Relaxed structures: F-43m ZnSe(110) on P42/nmc Zn3P2(100)

4 cells of ZnSe(110) on 1 of Zn3P2(100), with [1-10] along [010]; the film is strained by +0.2% and +0.1% in the plane and +0.0% along its normal. The learned potential PET-MAD placed the film on the substrate, for up to three pairs of terminations. DFT then relaxed up to 6 Å on each side of the interface, with the rest of the substrate held and the rest of the film rigid, and the same atoms of each slab alone.

The interface (48 P, 40 Se and 112 Zn atoms), relaxed in r2SCAN+rVV10:
200
Lattice="7.9961 0 0 0 11.3062 0 0 0 56" pbc="T T F"
P 1.839 5.68 6.923
P 6.174 5.688 6.929
P 2.176 11.277 7.024
P 5.828 11.275 7.024
Zn 0.004 4.202 7.083
Zn 4.002 1.472 7.309
Zn 4.003 6.363 7.322
Zn 4 9.873 7.3
Zn 0.003 10.644 7.351
Zn 0.013 6.938 7.591
P 0.004 2.759 8.908
P 4.003 2.999 9.017
Zn 2.233 4.597 8.956
Zn 5.778 4.595 8.956
P 4.011 8.226 8.98
P 0.014 8.713 9.048
Zn 1.818 1.324 9.063
Zn 6.189 1.324 9.063
Zn 2.134 9.66 9.173
Zn 5.886 9.661 9.161
Zn 4.002 6.705 10.806
Zn 0.003 7.058 10.828
P 2.069 0.017 11.023
P 5.94 0.014 11.021
Zn 4.005 1.707 10.973
Zn 0.009 3.899 10.963
P 1.908 5.642 11.082
P 6.093 5.642 11.082
Zn 4.006 10.014 11.347
Zn 0.008 10.118 11.276
Zn 1.738 1.206 13.027
Zn 6.259 1.206 13.027
P 0 2.788 13.027
P 3.998 2.774 13.027
Zn 2.259 4.346 13.027
Zn 5.737 4.346 13.027
Zn 1.973 7.309 13.027
Zn 6.023 7.309 13.027
P 3.998 8.427 13.027
P 0 8.518 13.027
Zn 3.998 9.999 14.766
Zn 0 10.1 14.764
Zn 0 3.997 15
P 1.969 5.653 14.995
P 6.028 5.653 14.995
P 2.03 0 15.056
P 5.967 0 15.056
Zn 3.998 1.656 15.052
Zn 3.998 6.86 15.287
Zn 0 6.96 15.285
Zn 1.739 1.307 17.025
Zn 6.257 1.307 17.025
P 0 2.879 17.025
P 3.998 2.865 17.025
Zn 2.261 4.447 17.025
Zn 5.736 4.447 17.025
P 3.998 8.441 17.025
P 0 8.532 17.025
Zn 2.025 9.65 17.025
Zn 5.971 9.65 17.025
Zn 3.998 6.86 18.762
Zn 0 6.96 18.764
P 2.03 0 18.993
P 5.967 0 18.993
Zn 3.998 1.656 18.998
Zn 0 3.997 19.05
P 1.969 5.653 19.054
P 6.028 5.653 19.054
Zn 3.998 9.999 19.284
Zn 0 10.1 19.285
Zn 1.738 1.206 21.023
Zn 6.259 1.206 21.023
P 0 2.788 21.023
P 3.998 2.774 21.023
Zn 2.259 4.346 21.023
Zn 5.737 4.346 21.023
Zn 1.973 7.309 21.023
Zn 6.023 7.309 21.023
P 3.998 8.427 21.023
P 0 8.518 21.023
Zn 3.998 9.999 22.762
Zn 0 10.1 22.76
Zn 3.998 1.656 23.048
Zn 0 3.997 22.996
P 1.969 5.653 22.991
P 6.028 5.653 22.991
P 2.03 0 23.052
P 5.967 0 23.052
Zn 3.998 6.86 23.283
Zn 0 6.96 23.282
Zn 1.729 1.307 25.009
Zn 6.262 1.308 25.01
P 3.996 2.845 25.048
P 7.994 2.882 25.017
Zn 2.273 4.441 24.994
Zn 5.719 4.441 24.993
P 3.998 8.461 25.006
P 7.995 8.521 25.033
Zn 2.015 9.648 25.005
Zn 5.98 9.648 25.006
Zn 3.994 6.988 26.844
Zn 7.994 7.027 26.859
P 2.014 0.015 26.988
P 5.975 0.016 26.988
Zn 3.993 1.583 26.994
Zn 7.992 4.087 26.982
P 1.985 5.704 26.976
P 6.005 5.707 26.973
Zn 3.995 10.004 27.304
Zn 7.992 10.086 27.374
Zn 2.284 4.08 28.558
Zn 5.694 4.081 28.551
Zn 1.763 1.237 29.005
Zn 6.219 1.237 29.007
P 7.99 2.856 29.024
P 3.996 8.413 28.989
P 7.994 8.434 29.009
P 3.993 2.631 29.203
Zn 1.994 7.289 29.168
Zn 5.998 7.288 29.166
Zn 7.99 9.745 30.943
Zn 3.992 9.788 30.875
Zn 7.989 4.119 30.997
Se 2.001 5.573 31.018
Se 5.984 5.574 31.017
Se 1.975 11.205 31.023
Se 6.009 11.204 31.024
Zn 3.993 4.113 31.127
Zn 1.977 1.31 33.004
Zn 6.008 1.31 33.005
Se 7.99 2.737 33.018
Zn 2.01 7.011 33.036
Zn 5.975 7.011 33.035
Se 3.992 8.424 32.968
Se 7.99 8.379 32.999
Se 3.992 2.7 33.082
Zn 7.99 4.149 35.002
Zn 3.993 4.161 35.024
Se 1.993 5.56 35
Se 5.992 5.56 35
Zn 3.993 9.796 34.988
Zn 7.991 9.791 34.992
Se 1.99 11.202 35.005
Se 5.995 11.201 35.005
Zn 1.994 1.315 36.995
Zn 5.992 1.315 36.995
Se 3.993 2.728 36.995
Se 7.991 2.728 36.995
Zn 1.994 6.968 36.995
Zn 5.992 6.968 36.995
Se 3.993 8.381 36.995
Se 7.991 8.381 36.995
Zn 3.993 4.141 38.99
Zn 7.991 4.141 38.99
Se 1.994 5.554 38.99
Se 5.992 5.554 38.99
Zn 3.993 9.794 38.99
Zn 7.991 9.794 38.99
Se 1.994 11.208 38.99
Se 5.992 11.208 38.99
Zn 1.994 1.315 40.985
Zn 5.992 1.315 40.985
Se 3.993 2.728 40.985
Se 7.991 2.728 40.985
Zn 1.994 6.968 40.985
Zn 5.992 6.968 40.985
Se 3.993 8.381 40.985
Se 7.991 8.381 40.985
Zn 3.993 4.141 42.98
Zn 7.991 4.141 42.98
Se 1.994 5.554 42.98
Se 5.992 5.554 42.98
Zn 3.993 9.794 42.98
Zn 7.991 9.794 42.98
Se 1.994 11.208 42.98
Se 5.992 11.208 42.98
Zn 1.996 1.326 44.948
Zn 5.994 1.326 44.948
Zn 1.996 6.979 44.948
Zn 5.994 6.979 44.948
Se 3.994 2.746 44.992
Se 7.992 2.746 44.992
Se 3.994 8.399 44.992
Se 7.992 8.399 44.992
Se 1.994 5.552 46.947
Se 5.992 5.552 46.947
Se 1.994 11.205 46.947
Se 5.992 11.205 46.947
Zn 3.995 4.133 47.043
Zn 7.993 4.133 47.043
Zn 3.995 9.786 47.043
Zn 7.993 9.786 47.043
Zn 1.991 1.73 48.482
Zn 5.989 1.73 48.482
Zn 1.991 7.383 48.482
Zn 5.989 7.383 48.482
Se 3.992 2.854 49.111
Se 7.99 2.854 49.111
Se 3.992 8.507 49.111
Se 7.99 8.507 49.111

The strained slab of F-43m ZnSe(110) alone (40 Se and 40 Zn atoms), relaxed in r2SCAN+rVV10:
80
Lattice="7.9961 0 0 0 11.3062 0 0 0 32" pbc="T T F"
Se 1.992 0.026 6.878
Se 5.99 0.026 6.878
Se 1.992 5.679 6.877
Se 5.99 5.679 6.877
Zn 3.99 4.559 7.508
Zn 7.988 4.559 7.508
Zn 3.99 10.213 7.508
Zn 7.988 10.213 7.508
Zn 1.996 1.308 8.942
Zn 5.994 1.308 8.942
Zn 1.996 6.961 8.942
Zn 5.994 6.961 8.942
Se 3.994 2.726 9.042
Se 7.992 2.726 9.042
Se 3.994 8.38 9.042
Se 7.992 8.38 9.042
Zn 3.995 4.156 11.038
Zn 7.994 4.156 11.038
Se 1.995 5.575 10.996
Se 5.993 5.575 10.996
Zn 3.995 9.809 11.038
Zn 7.994 9.809 11.038
Se 1.995 11.228 10.996
Se 5.993 11.228 10.996
Zn 1.995 1.317 13.007
Zn 5.993 1.317 13.007
Se 3.994 2.73 13.007
Se 7.992 2.73 13.007
Zn 1.995 6.97 13.007
Zn 5.993 6.97 13.007
Se 3.994 8.383 13.007
Se 7.992 8.383 13.007
Zn 3.994 4.143 15.002
Zn 7.992 4.143 15.002
Se 1.995 5.556 15.002
Se 5.993 5.556 15.002
Zn 3.994 9.796 15.002
Zn 7.992 9.796 15.002
Se 1.995 11.21 15.002
Se 5.993 11.21 15.002
Zn 1.995 1.317 16.997
Zn 5.993 1.317 16.997
Se 3.994 2.73 16.997
Se 7.992 2.73 16.997
Zn 1.995 6.97 16.997
Zn 5.993 6.97 16.997
Se 3.994 8.383 16.997
Se 7.992 8.383 16.997
Zn 3.994 4.143 18.992
Zn 7.992 4.143 18.992
Se 1.995 5.556 18.992
Se 5.993 5.556 18.992
Zn 3.994 9.796 18.992
Zn 7.992 9.796 18.992
Se 1.995 11.21 18.992
Se 5.993 11.21 18.992
Zn 1.997 1.328 20.96
Zn 5.995 1.328 20.96
Se 3.995 2.748 21.003
Se 7.993 2.748 21.003
Zn 1.997 6.981 20.96
Zn 5.995 6.981 20.96
Se 3.995 8.401 21.003
Se 7.993 8.401 21.003
Se 1.995 5.554 22.959
Se 5.994 5.554 22.959
Se 1.995 11.207 22.959
Se 5.994 11.207 22.959
Zn 3.996 4.135 23.055
Zn 7.994 4.135 23.055
Zn 3.996 9.788 23.055
Zn 7.994 9.788 23.055
Zn 1.992 1.731 24.494
Zn 5.99 1.731 24.494
Zn 1.992 7.385 24.494
Zn 5.99 7.385 24.494
Se 3.993 2.856 25.123
Se 7.991 2.856 25.123
Se 3.993 8.509 25.123
Se 7.991 8.509 25.123

The interface (48 P, 40 Se and 112 Zn atoms), relaxed in r2SCAN+rVV10:
200
Lattice="7.9961 0 0 0 11.3062 0 0 0 56" pbc="T T F"
P 3.99 2.56 6.824
P 0.003 3.18 6.871
P 4 8.448 6.94
P 0 8.482 6.923
Zn 1.988 7.54 7.351
Zn 6.008 7.536 7.351
Zn 2.529 4.128 7.621
Zn 5.471 4.112 7.625
Zn 1.491 1.637 7.659
Zn 6.547 1.628 7.68
Zn 0.003 10.111 8.53
Zn 3.995 10.134 8.465
Zn 4.008 1.658 9.041
Zn 0.01 4.201 9.071
P 5.988 5.747 9.111
P 2.014 5.752 9.116
Zn 0.001 7.161 9.129
P 2.012 11.27 9.118
P 5.982 11.266 9.12
Zn 4.002 7.196 9.178
P 3.996 2.827 11.047
P 7.995 2.925 11.04
Zn 1.729 1.329 11.098
Zn 6.274 1.325 11.098
Zn 2.301 4.459 11.095
Zn 5.705 4.453 11.093
P 0.005 8.497 11.076
P 4.004 8.492 11.123
Zn 2.005 9.634 11.132
Zn 6.003 9.634 11.135
Zn 3.998 6.86 12.81
Zn 0 6.96 12.812
P 2.03 0 13.041
P 5.967 0 13.041
Zn 3.998 1.656 13.045
Zn 0 3.997 13.097
P 1.969 5.653 13.102
P 6.028 5.653 13.102
Zn 3.998 9.999 13.331
Zn 0 10.1 13.333
Zn 1.738 1.206 15.07
Zn 6.259 1.206 15.07
P 0 2.788 15.07
P 3.998 2.774 15.07
Zn 2.259 4.346 15.07
Zn 5.737 4.346 15.07
Zn 1.973 7.309 15.07
Zn 6.023 7.309 15.07
P 3.998 8.427 15.07
P 0 8.518 15.07
Zn 3.998 9.999 16.809
Zn 0 10.1 16.808
Zn 0 3.997 17.043
P 1.969 5.653 17.039
P 6.028 5.653 17.039
P 2.03 0 17.1
P 5.967 0 17.1
Zn 3.998 1.656 17.095
Zn 3.998 6.86 17.331
Zn 0 6.96 17.329
Zn 1.739 1.307 19.068
Zn 6.257 1.307 19.068
P 0 2.879 19.068
P 3.998 2.865 19.068
Zn 2.261 4.447 19.068
Zn 5.736 4.447 19.068
P 3.998 8.441 19.068
P 0 8.532 19.068
Zn 2.025 9.65 19.068
Zn 5.971 9.65 19.068
Zn 3.998 6.86 20.806
Zn 0 6.96 20.808
P 2.03 0 21.037
P 5.967 0 21.037
Zn 3.998 1.656 21.041
Zn 0 3.997 21.093
P 1.969 5.653 21.098
P 6.028 5.653 21.098
Zn 3.998 9.999 21.327
Zn 0 10.1 21.329
Zn 1.738 1.206 23.066
Zn 6.259 1.206 23.066
P 0 2.788 23.066
P 3.998 2.774 23.066
Zn 2.259 4.346 23.066
Zn 5.737 4.346 23.066
Zn 1.973 7.309 23.066
Zn 6.023 7.309 23.066
P 3.998 8.427 23.066
P 0 8.518 23.066
Zn 3.997 9.972 24.819
Zn 7.995 10.104 24.807
P 1.95 5.643 25.037
P 6.045 5.643 25.037
P 2.04 0.002 25.095
P 5.954 0.003 25.095
Zn 3.995 1.623 25.064
Zn 0 3.944 25.08
Zn 3.998 6.816 25.301
Zn 7.995 6.994 25.263
P 3.995 2.875 27.008
P -0.001 8.673 26.967
Zn 2.081 9.661 27.033
Zn 5.915 9.662 27.034
Zn 1.718 1.259 27.083
Zn 6.271 1.263 27.082
P 7.995 2.851 27.149
Zn 2.192 4.38 27.069
Zn 5.799 4.38 27.069
P 3.998 8.372 27.096
Zn 7.993 6.856 28.352
Zn 3.995 6.486 28.558
Zn 3.994 1.594 28.9
P 1.851 5.641 29.053
P 6.14 5.64 29.052
P 2.051 11.262 29.078
P 5.939 11.264 29.077
Zn 7.994 4.019 29.219
Zn 3.996 9.877 29.217
Zn 7.993 10.063 29.248
Zn 2.012 1.207 31.143
Zn 5.975 1.207 31.143
Se 3.993 2.662 31.122
Zn 1.978 6.884 31.052
Zn 6.006 6.883 31.052
Se 3.993 8.325 31.121
Se 7.99 8.389 31.087
Se 7.992 2.59 31.173
Zn 3.992 4.128 33.107
Zn 7.991 4.059 33.105
Se 1.978 5.497 33.081
Se 6.007 5.496 33.082
Zn 3.992 9.713 33.143
Zn 7.99 9.714 33.14
Se 1.993 11.101 33.135
Se 5.991 11.101 33.134
Zn 1.998 1.244 35.096
Zn 5.987 1.244 35.096
Se 7.99 2.646 35.103
Se 3.992 2.662 35.078
Zn 1.992 6.878 35.092
Zn 5.993 6.878 35.092
Se 3.993 8.279 35.111
Se 7.991 8.281 35.109
Zn 3.993 4.057 37.09
Zn 7.991 4.057 37.09
Se 1.994 5.47 37.09
Se 5.992 5.47 37.09
Zn 3.993 9.71 37.09
Zn 7.991 9.71 37.09
Se 1.994 11.123 37.09
Se 5.992 11.123 37.09
Zn 1.994 1.23 39.085
Zn 5.992 1.23 39.085
Se 3.993 2.643 39.085
Se 7.991 2.643 39.085
Zn 1.994 6.883 39.085
Zn 5.992 6.883 39.085
Se 3.993 8.296 39.085
Se 7.991 8.296 39.085
Zn 3.993 4.057 41.08
Zn 7.991 4.057 41.08
Se 1.994 5.47 41.08
Se 5.992 5.47 41.08
Zn 3.993 9.71 41.08
Zn 7.991 9.71 41.08
Se 1.994 11.123 41.08
Se 5.992 11.123 41.08
Zn 1.994 1.23 43.075
Zn 5.992 1.23 43.075
Se 3.993 2.643 43.075
Se 7.991 2.643 43.075
Zn 1.994 6.883 43.075
Zn 5.992 6.883 43.075
Se 3.993 8.296 43.075
Se 7.991 8.296 43.075
Zn 3.995 4.068 45.043
Zn 7.993 4.068 45.043
Zn 3.995 9.721 45.043
Zn 7.993 9.721 45.043
Se 1.994 5.487 45.086
Se 5.992 5.487 45.086
Se 1.994 11.141 45.086
Se 5.992 11.141 45.086
Se 3.993 2.641 47.041
Se 7.991 2.641 47.041
Se 3.993 8.294 47.041
Se 7.991 8.294 47.041
Zn 1.996 1.221 47.138
Zn 5.994 1.221 47.138
Zn 1.996 6.875 47.138
Zn 5.994 6.875 47.138
Zn 3.99 4.471 48.577
Zn 7.988 4.471 48.577
Zn 3.99 10.124 48.577
Zn 7.988 10.124 48.577
Se 1.992 5.596 49.205
Se 5.99 5.596 49.205
Se 1.992 11.249 49.205
Se 5.99 11.249 49.205

The interface (48 P, 40 Se and 112 Zn atoms), relaxed in r2SCAN+rVV10:
200
Lattice="7.9961 0 0 0 11.3062 0 0 0 57.6" pbc="T T F"
P 1.868 5.682 6.721
P 6.143 5.693 6.723
Zn 0.001 4.267 6.85
Zn 4.002 6.515 7.032
Zn 0.012 6.919 7.398
P 0 2.755 8.601
P 4.002 2.763 8.596
P 4.002 8.327 8.611
Zn 2.422 4.658 8.725
Zn 5.589 4.655 8.722
P 0.006 8.652 8.874
Zn 1.945 1.69 9.084
Zn 6.054 1.685 9.079
Zn 2.117 9.416 9.197
Zn 5.89 9.411 9.191
Zn 4.002 6.843 10.447
Zn 0.002 6.969 10.538
P 2.046 0.014 10.722
P 5.97 0.012 10.718
Zn 0.009 3.934 10.695
Zn 4.006 1.81 10.757
P 1.957 5.619 10.854
P 6.043 5.62 10.853
Zn 0.01 10.103 11.063
Zn 4.009 10.144 11.248
Zn 1.738 1.206 12.795
Zn 6.259 1.206 12.795
P 0 2.788 12.795
P 3.998 2.774 12.795
Zn 2.259 4.346 12.795
Zn 5.737 4.346 12.795
Zn 1.973 7.309 12.795
Zn 6.023 7.309 12.795
P 3.998 8.427 12.795
P 0 8.518 12.795
Zn 3.998 9.999 14.534
Zn 0 10.1 14.533
P 2.03 0 14.825
P 5.967 0 14.825
Zn 3.998 1.656 14.82
Zn 0 3.997 14.768
P 1.969 5.653 14.764
P 6.028 5.653 14.764
Zn 3.998 6.86 15.056
Zn 0 6.96 15.054
Zn 1.739 1.307 16.793
Zn 6.257 1.307 16.793
P 0 2.879 16.793
P 3.998 2.865 16.793
Zn 2.261 4.447 16.793
Zn 5.736 4.447 16.793
P 3.998 8.441 16.793
P 0 8.532 16.793
Zn 2.025 9.65 16.793
Zn 5.971 9.65 16.793
Zn 3.998 6.86 18.531
Zn 0 6.96 18.532
P 2.03 0 18.762
P 5.967 0 18.762
Zn 3.998 1.656 18.766
Zn 0 3.997 18.818
P 1.969 5.653 18.823
P 6.028 5.653 18.823
Zn 3.998 9.999 19.052
Zn 0 10.1 19.054
Zn 1.738 1.206 20.791
Zn 6.259 1.206 20.791
P 0 2.788 20.791
P 3.998 2.774 20.791
Zn 2.259 4.346 20.791
Zn 5.737 4.346 20.791
Zn 1.973 7.309 20.791
Zn 6.023 7.309 20.791
P 3.998 8.427 20.791
P 0 8.518 20.791
Zn 3.998 9.999 22.53
Zn 0 10.1 22.529
P 2.03 0 22.821
P 5.967 0 22.821
Zn 3.998 1.656 22.816
Zn 0 3.997 22.764
P 1.969 5.653 22.76
P 6.028 5.653 22.76
Zn 3.998 6.86 23.052
Zn 0 6.96 23.05
Zn 1.739 1.307 24.789
Zn 6.257 1.307 24.789
P 0 2.879 24.789
P 3.998 2.865 24.789
Zn 2.261 4.447 24.789
Zn 5.736 4.447 24.789
P 3.998 8.441 24.789
P 0 8.532 24.789
Zn 2.025 9.65 24.789
Zn 5.971 9.65 24.789
Zn 7.99 6.87 26.428
Zn 3.993 6.877 26.533
P 2.013 0.035 26.764
P 5.976 0.036 26.763
Zn 3.992 1.688 26.823
Zn 7.991 3.864 26.825
P 1.974 5.642 26.844
P 6.012 5.641 26.844
Zn 7.991 10.06 27.084
Zn 3.994 10.076 27.163
Zn 1.959 7.511 28.429
Zn 6.023 7.511 28.43
Zn 2.07 3.984 28.5
Zn 5.912 3.982 28.498
P 3.991 8.422 28.807
Zn 1.475 1.009 28.879
Zn 6.495 1.013 28.883
P 3.99 2.836 28.868
P 7.989 8.523 28.854
P 7.989 2.952 28.989
Zn 3.982 9.918 30.628
Zn 3.98 1.389 30.652
Zn 7.978 9.986 30.721
P 2.003 11.229 30.852
P 5.959 11.23 30.853
Se 7.971 2.87 32.628
Zn 1.877 1.39 32.731
Zn 6.07 1.391 32.733
Se 3.97 8.397 32.722
Se 7.968 8.391 32.741
Se 3.973 2.778 32.76
Zn 1.977 7.236 33.306
Zn 5.962 7.236 33.306
Zn 7.968 3.964 34.712
Zn 3.97 4.07 34.793
Zn 3.969 9.843 34.776
Zn 7.967 9.825 34.802
Se 1.962 11.209 34.755
Se 5.976 11.209 34.756
Se 1.955 5.469 34.859
Se 5.985 5.469 34.859
Zn 1.964 1.261 36.775
Zn 5.972 1.261 36.775
Se 3.968 2.674 36.798
Se 7.966 2.679 36.796
Zn 1.973 6.945 36.824
Zn 5.963 6.945 36.824
Se 7.966 8.35 36.774
Se 3.968 8.363 36.759
Zn 3.969 4.096 38.784
Zn 7.967 4.096 38.784
Se 1.97 5.509 38.784
Se 5.968 5.509 38.784
Zn 3.969 9.749 38.784
Zn 7.967 9.749 38.784
Se 1.97 11.162 38.784
Se 5.968 11.162 38.784
Zn 1.97 1.269 40.779
Zn 5.968 1.269 40.779
Se 3.969 2.682 40.779
Se 7.967 2.682 40.779
Zn 1.97 6.922 40.779
Zn 5.968 6.922 40.779
Se 3.969 8.335 40.779
Se 7.967 8.335 40.779
Zn 3.969 4.096 42.774
Zn 7.967 4.096 42.774
Se 1.97 5.509 42.774
Se 5.968 5.509 42.774
Zn 3.969 9.749 42.774
Zn 7.967 9.749 42.774
Se 1.97 11.162 42.774
Se 5.968 11.162 42.774
Zn 1.97 1.269 44.769
Zn 5.968 1.269 44.769
Se 3.969 2.682 44.769
Se 7.967 2.682 44.769
Zn 1.97 6.922 44.769
Zn 5.968 6.922 44.769
Se 3.969 8.335 44.769
Se 7.967 8.335 44.769
Zn 3.971 4.107 46.737
Zn 7.969 4.107 46.737
Zn 3.971 9.76 46.737
Zn 7.969 9.76 46.737
Se 1.97 5.527 46.78
Se 5.968 5.527 46.78
Se 1.97 11.18 46.78
Se 5.968 11.18 46.78
Se 3.969 2.68 48.736
Se 7.967 2.68 48.736
Se 3.969 8.333 48.736
Se 7.967 8.333 48.736
Zn 1.972 1.26 48.832
Zn 5.97 1.26 48.832
Zn 1.972 6.914 48.832
Zn 5.97 6.914 48.832
Zn 3.966 4.511 50.271
Zn 7.964 4.511 50.271
Zn 3.966 10.164 50.271
Zn 7.964 10.164 50.271
Se 1.968 5.635 50.899
Se 5.966 5.635 50.899
Se 1.968 11.288 50.899
Se 5.966 11.288 50.899
